Relaxed point defects in MgTaN2 (I41/amd)

Each is one defect in a periodic cell, named by the atoms that it adds and removes. Nearby atoms may have rearranged, and its site needn't be the most stable one. Unless it was free, the lattice is the bulk crystal's, which may come from another functional.

One N vacancy (Mg20N39Ta20), relaxed in r2SCAN:
79
Lattice="-8.5745 4.2872 0 -4.2872 -8.5745 0 4.2872 0 8.8452" pbc="T T T"
Ta -2.149 -3.235 1.05
Mg -8.576 -5.353 1.071
N -6.443 -5.394 1.079
Mg -4.304 -5.378 1.126
Ta -10.602 -3.179 1.118
N -8.559 -3.196 1.076
Ta -6.453 -3.173 1.1
N -4.274 -3.218 1.107
N -10.712 -1.104 1.134
Mg -8.566 -1.053 1.116
Mg -4.281 -1.097 1.127
Mg 0.006 -1.055 1.124
N -2.141 -1.032 1.102
Ta -6.405 1.017 1.116
N -8.586 1.07 1.113
N -4.301 1.057 1.083
Ta -2.255 1.059 1.131
N -6.424 3.242 1.066
N -6.428 -1.069 1.167
N -2.158 -7.509 3.333
N -8.574 -5.359 3.255
Mg -6.428 -5.361 3.307
Mg -2.129 -5.357 3.318
N -4.287 -5.333 3.301
Ta -8.576 -3.251 3.313
N -6.408 -3.232 3.332
Ta -4.305 -3.246 3.32
N -2.143 -3.216 3.291
N -8.566 -1.057 3.339
Mg -6.43 -1.077 3.349
N -4.288 -1.083 3.348
Mg -2.148 -1.076 3.319
N -0.006 -1.103 3.319
Ta -8.565 1.082 3.316
N -6.455 1.087 3.325
Ta -4.283 1.12 3.305
N -2.127 1.079 3.336
Mg -6.443 3.223 3.289
Ta -4.282 -7.495 3.354
Mg -2.129 -7.508 5.531
N -6.428 -5.362 5.527
Ta -4.267 -5.407 5.509
N -2.15 -5.373 5.506
Mg -6.421 -3.219 5.534
N -4.28 -3.199 5.499
Mg -2.143 -3.2 5.507
N -0.007 -3.227 5.501
N -6.418 -1.079 5.532
N -2.152 -1.058 5.536
Ta -4.289 -1.031 5.544
Ta 0.016 -1.029 5.532
Mg -6.442 1.071 5.505
N -4.299 1.055 5.545
Mg -2.156 1.069 5.527
N -6.43 3.228 5.49
Ta -4.314 3.217 5.504
Ta -0.001 -5.392 5.566
N -8.569 -3.199 5.558
N 0.007 1.066 5.576
Ta -6.445 -5.384 7.718
N -4.296 -5.35 7.726
Ta -2.13 -5.32 7.707
Mg -8.577 -3.229 7.703
Mg -4.292 -3.212 7.7
N -2.139 -3.237 7.707
Mg -0.012 -3.211 7.728
N -4.282 -1.069 7.743
Ta 2.138 -1.125 7.726
N -6.437 1.081 7.677
Mg -4.275 1.074 7.743
N -2.142 1.097 7.737
Mg 0.007 1.074 7.739
N -2.13 -7.494 7.789
N 0.003 -5.356 7.784
N -6.443 -3.237 7.78
Ta -2.122 -1.083 7.774
N -0.009 -1.084 7.768
Ta -6.452 -1.021 7.76
N -4.279 3.212 7.758
